Relaxed structures from a DFT study of In at the Σ9 (221)[1-10] symmetric tilt grain boundary in fcc Cu

They can include metastable forms and reference structures, such as a clean host or a free molecule. Learned potentials proposed many of the starting structures, and made any amorphous part.

A periodic cell (Cu159In), relaxed in r2SCAN with the first 24 atoms held:
160
Lattice="5.0567 7.5851 0 -5.0567 7.5851 0 0 0 24.3459" pbc="T T T"
Cu 0 0.867 0.545
Cu -2.528 8.452 0.545
Cu 0 8.452 0.545
Cu 2.528 8.452 0.545
Cu -1.264 2.915 1.049
Cu 1.264 2.915 1.049
Cu -1.264 10.5 1.049
Cu 1.264 10.5 1.049
Cu -2.529 5.087 1.557
Cu 0 5.087 1.557
Cu 2.529 5.087 1.557
Cu 0 12.672 1.557
Cu -3.793 8.88 22.789
Cu -1.264 8.88 22.789
Cu 1.264 8.88 22.789
Cu 3.793 8.88 22.789
Cu -2.529 6.708 23.297
Cu 0 6.707 23.297
Cu 2.529 6.708 23.297
Cu 0 14.293 23.297
Cu -1.264 4.66 23.801
Cu 1.264 4.66 23.801
Cu -1.264 12.245 23.801
Cu 1.264 12.245 23.801
Cu -3.789 7.143 2.212
Cu -1.26 7.14 2.203
Cu 1.268 7.143 2.212
Cu 3.796 7.143 2.214
Cu 0.007 1.673 2.86
Cu -2.522 9.26 2.85
Cu 0.009 9.259 2.85
Cu 2.537 9.258 2.859
Cu -1.256 3.806 3.381
Cu 1.271 3.81 3.377
Cu -1.256 11.399 3.376
Cu 1.273 11.395 3.377
Cu -2.517 5.902 3.972
Cu 0.009 5.902 3.973
Cu 2.537 5.908 3.982
Cu 0.01 13.494 3.982
Cu -3.779 7.995 4.619
Cu -1.251 7.986 4.591
Cu 1.277 7.995 4.619
Cu 3.806 7.995 4.624
Cu 0.015 2.536 5.191
Cu -2.516 10.123 5.17
Cu 0.018 10.123 5.17
Cu 2.543 10.122 5.191
Cu 1.274 4.653 5.75
Cu 1.288 12.24 5.749
Cu -1.247 4.647 5.757
Cu -1.248 12.239 5.756
Cu -2.512 6.729 6.379
Cu 0.023 6.728 6.378
Cu 2.55 6.735 6.401
Cu 0.018 14.32 6.401
Cu -1.243 8.816 6.91
Cu -3.777 8.842 6.986
Cu 1.291 8.842 6.986
Cu 3.814 8.845 6.989
Cu 0.012 3.398 7.544
Cu -2.541 10.999 7.501
Cu 0.06 11 7.499
Cu 2.562 10.983 7.545
Cu -1.238 5.488 8.162
Cu 1.294 5.476 8.168
Cu -1.238 13.057 8.184
Cu 1.288 13.063 8.169
Cu -2.546 7.521 8.786
Cu 0.074 7.518 8.785
Cu -5.044 7.565 8.8
Cu 2.572 7.564 8.8
Cu -1.234 2.132 9.323
Cu 1.214 2.13 9.332
Cu 1.377 9.711 9.333
In -1.233 9.689 9.358
Cu -2.484 4.283 9.953
Cu 0.02 4.284 9.954
Cu 2.527 4.321 9.997
Cu 0.067 11.906 9.996
Cu -3.752 6.337 10.631
Cu 1.289 6.337 10.631
Cu 3.826 6.326 10.634
Cu -1.232 6.351 10.616
Cu 0.027 0.89 11.167
Cu 2.584 8.475 11.168
Cu -2.529 8.473 11.326
Cu 0.085 8.473 11.323
Cu -1.225 2.951 11.624
Cu 1.283 2.965 11.635
Cu 1.323 10.551 11.634
Cu -1.224 10.598 11.726
Cu -2.498 6.615 12.747
Cu 0.009 6.616 12.746
Cu 2.538 6.693 12.732
Cu 0.03 14.278 12.732
Cu -1.244 4.603 13.294
Cu 1.301 4.635 13.285
Cu 1.266 12.219 13.284
Cu -1.244 12.275 13.322
Cu 0.027 2.453 13.735
Cu 2.554 10.037 13.735
Cu -2.507 10.059 13.757
Cu 0.032 10.056 13.758
Cu -3.759 7.995 14.394
Cu -1.244 7.997 14.38
Cu 1.273 7.993 14.394
Cu 3.814 7.993 14.404
Cu -2.507 5.879 15.071
Cu 0.014 5.88 15.071
Cu 2.538 5.902 15.074
Cu 0.027 13.488 15.074
Cu -1.246 3.733 15.593
Cu 1.281 3.745 15.59
Cu -1.246 11.337 15.597
Cu 1.284 11.33 15.59
Cu 0.021 1.65 16.172
Cu -2.508 9.24 16.174
Cu 0.014 9.239 16.175
Cu 2.542 9.235 16.172
Cu -3.774 7.159 16.816
Cu -1.25 7.159 16.809
Cu 1.274 7.159 16.817
Cu 3.807 7.159 16.819
Cu -2.513 5.027 17.389
Cu 0.012 5.027 17.389
Cu 2.54 5.03 17.389
Cu 0.015 12.616 17.389
Cu -1.252 2.915 17.962
Cu 1.277 2.918 17.961
Cu -1.252 10.505 17.964
Cu 1.276 10.503 17.962
Cu 0.011 0.837 18.587
Cu -2.517 8.423 18.588
Cu 0.009 8.422 18.588
Cu 2.538 8.421 18.588
Cu -3.782 6.316 19.17
Cu -1.255 6.317 19.167
Cu 1.273 6.316 19.169
Cu 3.802 6.316 19.171
Cu -2.52 4.187 19.738
Cu 0.008 4.187 19.738
Cu 2.537 4.188 19.738
Cu 0.009 11.773 19.738
Cu -1.258 2.099 20.367
Cu 1.27 2.1 20.366
Cu -1.258 9.685 20.367
Cu 1.27 9.684 20.367
Cu 0.006 0.01 20.969
Cu -2.523 7.595 20.969
Cu 0.005 7.595 20.969
Cu 2.534 7.595 20.969
Cu -1.26 5.461 21.492
Cu 1.268 5.461 21.493
Cu -1.26 13.046 21.493
Cu 1.269 13.046 21.493
Cu 0.002 3.345 22.136
Cu -2.527 10.93 22.137
Cu 0.002 10.93 22.137
Cu 2.53 10.93 22.137

A slab (Cu159In), relaxed in r2SCAN with the first 24 atoms held:
160
Lattice="5.0567 7.5851 0 -5.0567 7.5851 0 0 0 36.21" pbc="T T F"
Cu -3.795 8.882 16.549
Cu -1.267 8.882 16.549
Cu 1.262 8.882 16.549
Cu 3.79 8.882 16.549
Cu -2.531 6.708 17.066
Cu -0.002 6.707 17.066
Cu 2.526 6.708 17.066
Cu -0.002 14.293 17.066
Cu -1.267 4.665 17.564
Cu 1.262 4.665 17.564
Cu -1.267 12.25 17.564
Cu 1.262 12.25 17.564
Cu -0.002 0.872 18.65
Cu -2.531 8.457 18.65
Cu -0.002 8.457 18.65
Cu 2.526 8.457 18.65
Cu -1.267 2.915 19.148
Cu 1.262 2.915 19.148
Cu -1.267 10.5 19.148
Cu 1.262 10.5 19.148
Cu -2.531 5.089 19.665
Cu -0.002 5.089 19.665
Cu 2.526 5.089 19.665
Cu -0.002 12.674 19.665
Cu -2.524 6.701 6.482
Cu 0.004 6.701 6.481
Cu 2.532 6.701 6.481
Cu 0.004 14.286 6.482
Cu -1.26 4.63 6.993
Cu 1.268 4.63 6.993
Cu -1.261 12.215 6.993
Cu 1.268 12.215 6.994
Cu 0.004 2.544 7.546
Cu -2.524 10.129 7.546
Cu 0.004 10.129 7.547
Cu 2.532 10.129 7.546
Cu -3.788 8.055 8.109
Cu -1.26 8.055 8.109
Cu 1.268 8.055 8.109
Cu 3.797 8.055 8.109
Cu -2.524 5.918 8.776
Cu 0.004 5.918 8.776
Cu 2.533 5.918 8.776
Cu 0.004 13.503 8.776
Cu -1.261 3.784 9.339
Cu 1.268 3.784 9.339
Cu -1.261 11.369 9.34
Cu 1.268 11.369 9.34
Cu 0.004 1.676 9.928
Cu -2.524 9.261 9.929
Cu 0.004 9.261 9.929
Cu 2.532 9.261 9.928
Cu -3.789 7.175 10.538
Cu -1.261 7.175 10.538
Cu 1.267 7.175 10.538
Cu 3.796 7.175 10.538
Cu -2.526 5.055 11.122
Cu 0.002 5.055 11.122
Cu 2.53 5.055 11.122
Cu 0.002 12.64 11.123
Cu -1.263 2.941 11.711
Cu 1.266 2.941 11.712
Cu -1.263 10.526 11.712
Cu 1.266 10.526 11.712
Cu 0.001 0.848 12.331
Cu -2.527 8.433 12.331
Cu 0.001 8.433 12.331
Cu 2.53 8.433 12.331
Cu -3.791 6.33 12.912
Cu -1.263 6.33 12.912
Cu 1.266 6.33 12.912
Cu 3.794 6.33 12.912
Cu -2.528 4.203 13.487
Cu 0 4.203 13.487
Cu 2.529 4.203 13.487
Cu 0.001 11.789 13.487
Cu -1.264 2.109 14.117
Cu 1.265 2.109 14.118
Cu -1.264 9.694 14.118
Cu 1.265 9.694 14.118
Cu 0 0.018 14.722
Cu -2.529 7.603 14.722
Cu 0 7.603 14.722
Cu 2.528 7.603 14.722
Cu -1.265 5.471 15.247
Cu 1.263 5.471 15.247
Cu -1.265 13.056 15.247
Cu 1.263 13.056 15.247
Cu -0.001 3.353 15.89
Cu -2.529 10.938 15.89
Cu -0.001 10.938 15.89
Cu 2.528 10.938 15.89
Cu -3.794 7.145 20.324
Cu -1.266 7.144 20.32
Cu 1.263 7.145 20.324
Cu 3.791 7.145 20.326
Cu -0.003 1.678 20.967
Cu -2.531 9.263 20.966
Cu 0 9.263 20.966
Cu 2.527 9.263 20.967
Cu -1.266 3.81 21.491
Cu 1.262 3.809 21.492
Cu -1.266 11.393 21.492
Cu 1.263 11.395 21.493
Cu -2.529 5.901 22.096
Cu -0.001 5.901 22.096
Cu 2.528 5.9 22.097
Cu -0.002 13.485 22.097
Cu -3.794 7.995 22.726
Cu -1.265 7.994 22.718
Cu 1.264 7.995 22.726
Cu 3.792 7.996 22.728
Cu -0.002 2.537 23.302
Cu -2.53 10.121 23.303
Cu 0.001 10.121 23.303
Cu 2.529 10.122 23.301
Cu -1.265 4.64 23.882
Cu 1.262 4.639 23.883
Cu -1.265 12.221 23.884
Cu 1.264 12.224 23.883
Cu -2.529 6.736 24.501
Cu -0.001 6.736 24.5
Cu 2.529 6.731 24.5
Cu -0.002 14.316 24.501
Cu -3.795 8.844 25.091
Cu -1.266 8.842 25.08
Cu 1.265 8.844 25.09
Cu 3.792 8.846 25.094
Cu -0.001 3.38 25.675
Cu -2.53 10.963 25.679
Cu 0.002 10.963 25.679
Cu 2.53 10.965 25.675
Cu -1.263 5.473 26.28
Cu 1.26 5.471 26.278
Cu -1.263 13.046 26.283
Cu 1.27 13.056 26.278
Cu -2.528 7.581 26.88
Cu 0.001 7.581 26.88
Cu 2.531 7.569 26.875
Cu -0.001 15.154 26.876
Cu -1.263 2.119 27.437
Cu 1.264 2.121 27.437
Cu -1.263 9.708 27.438
Cu 1.268 9.707 27.438
Cu -2.518 4.263 28.096
Cu -0.007 4.263 28.097
Cu 2.515 4.252 28.094
Cu 0.016 11.838 28.094
Cu -3.793 6.324 28.667
Cu -1.263 6.342 28.669
Cu 1.267 6.325 28.667
Cu 3.794 6.312 28.67
Cu -0.008 0.819 29.219
Cu -2.545 8.414 29.222
Cu 0.021 8.414 29.222
Cu 2.539 8.405 29.219
Cu -1.263 2.897 29.727
Cu 1.207 2.904 29.747
Cu 1.325 10.491 29.747
In -1.262 10.634 30.189

A slab (Cu159In), relaxed in r2SCAN with the first 24 atoms held:
160
Lattice="5.0567 7.5851 0 -5.0567 7.5851 0 0 0 36.21" pbc="T T F"
Cu -3.795 8.882 16.549
Cu -1.267 8.882 16.549
Cu 1.262 8.882 16.549
Cu 3.79 8.882 16.549
Cu -2.531 6.708 17.066
Cu -0.002 6.707 17.066
Cu 2.526 6.708 17.066
Cu -0.002 14.293 17.066
Cu -1.267 4.665 17.564
Cu 1.262 4.665 17.564
Cu -1.267 12.25 17.564
Cu 1.262 12.25 17.564
Cu -0.002 0.872 18.65
Cu -2.531 8.457 18.65
Cu -0.002 8.457 18.65
Cu 2.526 8.457 18.65
Cu -1.267 2.915 19.148
Cu 1.262 2.915 19.148
Cu -1.267 10.5 19.148
Cu 1.262 10.5 19.148
Cu -2.531 5.089 19.665
Cu -0.002 5.089 19.665
Cu 2.526 5.089 19.665
Cu -0.002 12.674 19.665
Cu -2.526 6.701 6.482
Cu 0.002 6.701 6.482
Cu 2.531 6.701 6.482
Cu 0.002 14.286 6.482
Cu -1.262 4.629 6.992
Cu 1.267 4.629 6.992
Cu -1.262 12.215 6.992
Cu 1.266 12.215 6.992
Cu 0.002 2.544 7.544
Cu -2.526 10.129 7.545
Cu 0.002 10.129 7.545
Cu 2.53 10.129 7.545
Cu -3.79 8.055 8.108
Cu -1.262 8.055 8.108
Cu 1.267 8.055 8.108
Cu 3.795 8.055 8.108
Cu -2.526 5.918 8.775
Cu 0.003 5.918 8.775
Cu 2.531 5.918 8.775
Cu 0.002 13.503 8.775
Cu -1.262 3.783 9.339
Cu 1.266 3.784 9.338
Cu -1.262 11.369 9.339
Cu 1.266 11.369 9.339
Cu 0.002 1.676 9.928
Cu -2.526 9.261 9.928
Cu 0.002 9.261 9.928
Cu 2.53 9.261 9.928
Cu -3.791 7.174 10.537
Cu -1.263 7.174 10.538
Cu 1.266 7.174 10.537
Cu 3.794 7.174 10.537
Cu -2.528 5.054 11.121
Cu 0 5.055 11.121
Cu 2.529 5.055 11.122
Cu 0.001 12.64 11.122
Cu -1.264 2.94 11.711
Cu 1.264 2.94 11.711
Cu -1.264 10.525 11.711
Cu 1.264 10.525 11.711
Cu 0 0.848 12.33
Cu -2.528 8.433 12.331
Cu 0 8.433 12.331
Cu 2.528 8.433 12.33
Cu -3.792 6.329 12.912
Cu -1.263 6.329 12.912
Cu 1.264 6.33 12.912
Cu 3.793 6.33 12.911
Cu -2.528 4.203 13.486
Cu 0 4.203 13.486
Cu 2.528 4.203 13.486
Cu 0 11.788 13.486
Cu -1.264 2.108 14.117
Cu 1.264 2.109 14.117
Cu -1.264 9.694 14.117
Cu 1.264 9.694 14.117
Cu -0.001 0.017 14.721
Cu -2.529 7.603 14.721
Cu -0.001 7.603 14.722
Cu 2.527 7.602 14.722
Cu -1.266 5.471 15.247
Cu 1.263 5.471 15.247
Cu -1.265 13.056 15.247
Cu 1.263 13.056 15.247
Cu -0.001 3.353 15.89
Cu -2.529 10.938 15.889
Cu -0.001 10.938 15.889
Cu 2.527 10.938 15.889
Cu -3.793 7.145 20.324
Cu -1.265 7.145 20.324
Cu 1.263 7.145 20.324
Cu 3.792 7.145 20.325
Cu -0.001 1.678 20.968
Cu -2.53 9.264 20.967
Cu -0.002 9.264 20.966
Cu 2.527 9.263 20.968
Cu -1.265 3.811 21.493
Cu 1.263 3.811 21.494
Cu -1.266 11.397 21.494
Cu 1.263 11.396 21.494
Cu -2.529 5.902 22.097
Cu 0 5.902 22.097
Cu 2.529 5.903 22.098
Cu -0.001 13.488 22.098
Cu -3.793 7.997 22.729
Cu -1.264 7.997 22.726
Cu 1.264 7.997 22.729
Cu 3.792 7.998 22.733
Cu 0 2.538 23.304
Cu -2.528 10.124 23.303
Cu 0.001 10.124 23.302
Cu 2.53 10.123 23.304
Cu -1.264 4.643 23.885
Cu 1.264 4.643 23.885
Cu -1.264 12.226 23.886
Cu 1.264 12.228 23.884
Cu -2.528 6.735 24.502
Cu 0 6.735 24.502
Cu 2.529 6.733 24.506
Cu 0 14.318 24.506
Cu -3.794 8.848 25.093
Cu -1.264 8.846 25.087
Cu 1.266 8.849 25.091
Cu 3.793 8.845 25.101
Cu -0.001 3.383 25.678
Cu -2.531 10.967 25.676
Cu 0.004 10.967 25.676
Cu 2.532 10.969 25.677
Cu -1.261 5.477 26.285
Cu 1.267 5.477 26.287
Cu -1.262 13.059 26.296
Cu 1.267 13.062 26.286
Cu -2.529 7.584 26.876
Cu 0.006 7.584 26.876
Cu 2.539 7.565 26.889
Cu -0.007 15.15 26.889
Cu -1.262 2.113 27.443
Cu 1.254 2.113 27.443
Cu -1.261 9.711 27.43
Cu 1.279 9.698 27.441
Cu 2.501 4.24 28.072
Cu -2.512 4.261 28.097
Cu -0.01 4.261 28.096
Cu 0.034 11.826 28.071
Cu -3.75 6.346 28.681
Cu -1.261 6.35 28.668
Cu 1.227 6.346 28.681
Cu -2.513 8.453 29.226
Cu -0.01 8.453 29.226
Cu 0.023 0.862 29.253
Cu 2.511 8.446 29.251
In 3.795 6.129 29.418
Cu -1.261 2.924 29.737
Cu 1.265 2.934 29.741
Cu 1.27 10.519 29.739
Cu -1.26 10.554 29.728

A slab (Cu159In), relaxed in r2SCAN with the first 24 atoms held:
160
Lattice="5.0567 7.5851 0 -5.0567 7.5851 0 0 0 36.21" pbc="T T F"
Cu -3.795 8.882 16.549
Cu -1.267 8.882 16.549
Cu 1.262 8.882 16.549
Cu 3.79 8.882 16.549
Cu -2.531 6.708 17.066
Cu -0.002 6.707 17.066
Cu 2.526 6.708 17.066
Cu -0.002 14.293 17.066
Cu -1.267 4.665 17.564
Cu 1.262 4.665 17.564
Cu -1.267 12.25 17.564
Cu 1.262 12.25 17.564
Cu -0.002 0.872 18.65
Cu -2.531 8.457 18.65
Cu -0.002 8.457 18.65
Cu 2.526 8.457 18.65
Cu -1.267 2.915 19.148
Cu 1.262 2.915 19.148
Cu -1.267 10.5 19.148
Cu 1.262 10.5 19.148
Cu -2.531 5.089 19.665
Cu -0.002 5.089 19.665
Cu 2.526 5.089 19.665
Cu -0.002 12.674 19.665
Cu -2.525 6.7 6.481
Cu 0.003 6.7 6.481
Cu 2.531 6.7 6.481
Cu 0.003 14.285 6.482
Cu -1.261 4.629 6.991
Cu 1.267 4.629 6.991
Cu -1.261 12.214 6.992
Cu 1.267 12.214 6.992
Cu 0.003 2.543 7.545
Cu -2.525 10.129 7.545
Cu 0.003 10.128 7.545
Cu 2.531 10.128 7.545
Cu -3.789 8.055 8.108
Cu -1.261 8.055 8.107
Cu 1.267 8.055 8.108
Cu 3.796 8.055 8.108
Cu -2.525 5.918 8.775
Cu 0.003 5.918 8.775
Cu 2.532 5.917 8.775
Cu 0.003 13.503 8.775
Cu -1.262 3.784 9.338
Cu 1.267 3.784 9.339
Cu -1.261 11.368 9.339
Cu 1.267 11.369 9.338
Cu 0.003 1.675 9.928
Cu -2.525 9.26 9.928
Cu 0.003 9.26 9.927
Cu 2.531 9.26 9.927
Cu -3.79 7.174 10.537
Cu -1.262 7.174 10.537
Cu 1.267 7.174 10.537
Cu 3.795 7.174 10.537
Cu -2.527 5.055 11.121
Cu 0.001 5.054 11.121
Cu 2.53 5.054 11.121
Cu 0.001 12.639 11.122
Cu -1.263 2.94 11.71
Cu 1.265 2.94 11.711
Cu -1.264 10.525 11.711
Cu 1.265 10.525 11.71
Cu 0.001 0.848 12.33
Cu -2.528 8.433 12.331
Cu 0 8.432 12.33
Cu 2.529 8.433 12.33
Cu -3.792 6.329 12.912
Cu -1.263 6.329 12.911
Cu 1.265 6.329 12.912
Cu 3.794 6.329 12.912
Cu -2.528 4.202 13.486
Cu 0 4.203 13.486
Cu 2.529 4.203 13.487
Cu 0 11.788 13.487
Cu -1.264 2.109 14.117
Cu 1.264 2.109 14.118
Cu -1.264 9.694 14.117
Cu 1.264 9.694 14.117
Cu -0.001 0.018 14.721
Cu -2.529 7.602 14.722
Cu -0.001 7.602 14.721
Cu 2.528 7.603 14.72
Cu -1.265 5.471 15.246
Cu 1.263 5.471 15.247
Cu -1.265 13.056 15.247
Cu 1.263 13.056 15.247
Cu -0.001 3.353 15.89
Cu -2.53 10.938 15.89
Cu -0.001 10.938 15.89
Cu 2.527 10.938 15.889
Cu -3.793 7.144 20.323
Cu -1.265 7.144 20.323
Cu 1.263 7.145 20.324
Cu 3.791 7.145 20.324
Cu -0.002 1.677 20.966
Cu -2.53 9.262 20.968
Cu -0.001 9.262 20.967
Cu 2.527 9.263 20.967
Cu -1.267 3.811 21.493
Cu 1.262 3.809 21.492
Cu -1.265 11.395 21.492
Cu 1.263 11.395 21.493
Cu -2.529 5.902 22.099
Cu -0.001 5.902 22.097
Cu 2.528 5.902 22.096
Cu 0 13.487 22.097
Cu -3.793 7.995 22.728
Cu -1.265 7.995 22.728
Cu 1.264 7.995 22.728
Cu 3.793 7.995 22.728
Cu 0 2.536 23.301
Cu -2.528 10.121 23.304
Cu 0.001 10.121 23.301
Cu 2.529 10.122 23.303
Cu -1.265 4.642 23.885
Cu 1.263 4.641 23.88
Cu -1.264 12.226 23.88
Cu 1.264 12.227 23.885
Cu -2.529 6.734 24.511
Cu -0.001 6.733 24.505
Cu 2.528 6.732 24.502
Cu 0 14.319 24.506
Cu -3.792 8.843 25.095
Cu -1.265 8.843 25.095
Cu 1.263 8.843 25.093
Cu 3.793 8.844 25.093
Cu 0 3.38 25.669
Cu -2.527 10.966 25.673
Cu 0.001 10.965 25.669
Cu 2.529 10.963 25.674
Cu -1.264 5.473 26.288
Cu 1.265 5.469 26.281
Cu -1.262 13.053 26.282
Cu 1.267 13.058 26.288
Cu -5.048 7.576 26.887
Cu -2.527 7.585 26.909
Cu -0.005 7.576 26.886
Cu 2.53 7.574 26.877
Cu -1.258 2.12 27.435
Cu 1.274 2.119 27.439
Cu -1.269 9.704 27.439
Cu 1.262 9.705 27.435
Cu 0.007 4.247 28.085
Cu 2.53 4.246 28.091
Cu -2.527 4.253 28.085
Cu -0.003 11.832 28.085
Cu -3.812 6.297 28.683
Cu -1.24 6.297 28.683
Cu 1.275 6.321 28.668
Cu 3.786 6.32 28.668
Cu -0.033 0.838 29.235
Cu 0.038 8.423 29.235
Cu 2.531 8.422 29.218
Cu -1.271 2.922 29.726
Cu 1.247 2.954 29.744
Cu -1.242 10.539 29.745
Cu 1.275 10.508 29.726
In -2.526 8.242 29.945

A slab (Cu160In), relaxed in r2SCAN with the first 24 atoms held:
161
Lattice="5.0567 7.5851 0 -5.0567 7.5851 0 0 0 36.21" pbc="T T F"
Cu -3.795 8.882 16.549
Cu -1.267 8.882 16.549
Cu 1.262 8.882 16.549
Cu 3.79 8.882 16.549
Cu -2.531 6.708 17.066
Cu -0.002 6.707 17.066
Cu 2.526 6.708 17.066
Cu -0.002 14.293 17.066
Cu -1.267 4.665 17.564
Cu 1.262 4.665 17.564
Cu -1.267 12.25 17.564
Cu 1.262 12.25 17.564
Cu -0.002 0.872 18.65
Cu -2.531 8.457 18.65
Cu -0.002 8.457 18.65
Cu 2.526 8.457 18.65
Cu -1.267 2.915 19.148
Cu 1.262 2.915 19.148
Cu -1.267 10.5 19.148
Cu 1.262 10.5 19.148
Cu -2.531 5.089 19.665
Cu -0.002 5.089 19.665
Cu 2.526 5.089 19.665
Cu -0.002 12.674 19.665
In -3.789 8.921 5.53
Cu -2.529 6.694 6.433
Cu 0.005 14.279 6.433
Cu 0.001 6.697 6.466
Cu 2.533 6.696 6.465
Cu 1.266 4.613 6.948
Cu -1.27 4.633 6.982
Cu -1.254 12.218 6.98
Cu 1.266 12.207 6.986
Cu 0.004 10.128 7.54
Cu 2.529 10.128 7.54
Cu -0.013 2.569 7.552
Cu -2.511 10.153 7.552
Cu -1.261 8.049 8.101
Cu 1.267 8.049 8.099
Cu 3.795 8.049 8.1
Cu -3.79 8.028 8.173
Cu -2.526 5.916 8.762
Cu 0.005 5.911 8.76
Cu 2.529 5.91 8.759
Cu 0.002 13.5 8.762
Cu -1.267 3.792 9.342
Cu 1.266 3.795 9.349
Cu -1.257 11.378 9.342
Cu 1.267 11.371 9.335
Cu 0 1.685 9.929
Cu -2.523 9.27 9.929
Cu 0.003 9.259 9.921
Cu 2.531 9.259 9.92
Cu -1.261 7.172 10.531
Cu 1.266 7.172 10.527
Cu 3.792 7.172 10.53
Cu -3.791 7.169 10.552
Cu -2.531 5.059 11.121
Cu -0.001 5.06 11.121
Cu 2.531 5.06 11.121
Cu 0.004 12.644 11.121
Cu -1.266 2.943 11.709
Cu 1.265 2.943 11.717
Cu -1.262 10.528 11.71
Cu 1.265 10.525 11.706
Cu -0.001 0.849 12.325
Cu -2.526 8.434 12.325
Cu 0.002 8.433 12.325
Cu 2.528 8.433 12.325
Cu -3.791 6.331 12.923
Cu -1.263 6.331 12.912
Cu 1.265 6.332 12.908
Cu 3.794 6.331 12.912
Cu -2.528 4.205 13.483
Cu 0 4.205 13.485
Cu 2.529 4.206 13.485
Cu 0.001 11.79 13.483
Cu -1.264 2.11 14.113
Cu 1.264 2.108 14.116
Cu -1.264 9.695 14.113
Cu 1.264 9.695 14.115
Cu -0.001 0.019 14.72
Cu -2.529 7.604 14.72
Cu 0 7.604 14.72
Cu 2.527 7.604 14.72
Cu -1.265 5.471 15.248
Cu 1.263 5.472 15.245
Cu -1.265 13.056 15.247
Cu 1.263 13.054 15.251
Cu -0.001 3.353 15.889
Cu -2.529 10.938 15.889
Cu -0.001 10.937 15.887
Cu 2.528 10.938 15.887
Cu -3.794 7.146 20.325
Cu -1.265 7.145 20.325
Cu 1.263 7.144 20.322
Cu 3.792 7.145 20.324
Cu -0.002 1.678 20.968
Cu -2.53 9.263 20.968
Cu -0.002 9.263 20.967
Cu 2.527 9.263 20.967
Cu -1.265 3.81 21.492
Cu 1.263 3.809 21.493
Cu -1.266 11.395 21.492
Cu 1.263 11.396 21.492
Cu -2.529 5.901 22.096
Cu 0 5.901 22.096
Cu 2.528 5.901 22.097
Cu 0 13.487 22.097
Cu -3.793 7.996 22.729
Cu -1.264 7.996 22.727
Cu 1.264 7.995 22.726
Cu 3.792 7.996 22.727
Cu 0 2.537 23.303
Cu -2.528 10.122 23.303
Cu 0 10.123 23.301
Cu 2.529 10.123 23.301
Cu -1.265 4.64 23.883
Cu 1.263 4.64 23.884
Cu -1.265 12.226 23.883
Cu 1.264 12.226 23.883
Cu -2.529 6.733 24.503
Cu -0.001 6.733 24.502
Cu 2.528 6.733 24.503
Cu -0.001 14.318 24.503
Cu -3.793 8.847 25.093
Cu -1.264 8.848 25.092
Cu 1.264 8.848 25.091
Cu 3.792 8.848 25.092
Cu 0 3.382 25.676
Cu -2.528 10.967 25.676
Cu 0.001 10.967 25.676
Cu 2.529 10.967 25.676
Cu -1.263 5.468 26.286
Cu 1.265 5.468 26.285
Cu -1.263 13.053 26.286
Cu 1.265 13.053 26.286
Cu -2.528 7.577 26.875
Cu 0.001 7.577 26.874
Cu 2.529 7.576 26.875
Cu 0 15.162 26.875
Cu -1.263 2.126 27.438
Cu 1.265 2.126 27.438
Cu -1.263 9.711 27.438
Cu 1.265 9.711 27.438
Cu -2.527 4.263 28.105
Cu 0.001 4.263 28.105
Cu 2.529 4.263 28.105
Cu 0.001 11.848 28.106
Cu -3.792 6.337 28.668
Cu -1.263 6.337 28.668
Cu 1.265 6.337 28.668
Cu 3.793 6.336 28.669
Cu 0.001 0.837 29.222
Cu -2.528 8.423 29.222
Cu 0.001 8.423 29.221
Cu 2.529 8.422 29.221
Cu -1.263 2.909 29.732
Cu 1.265 2.909 29.733
Cu -1.264 10.494 29.732
Cu 1.265 10.494 29.732
